Relaxed crystal structures

LiInAs2O7 (C2), relaxed in r2SCAN:
{"group": "C2", "cell": {"a": 6.82, "b": 8.671, "c": 4.849, "beta": 103.65}, "sites": [["Li", "2a", 0, 0, 0], ["In", "2a", 0, 0.3783, 0], ["As", "4c", 0.2197, 0.7078, 0.4081], ["O", "2b", 0, 0.7672, 0.5], ["O", "4c", 0.1119, 0.1899, 0.2799], ["O", "4c", 0.1985, 0.54, 0.2389], ["O", "4c", 0.2538, 0.3577, 0.7995]]}
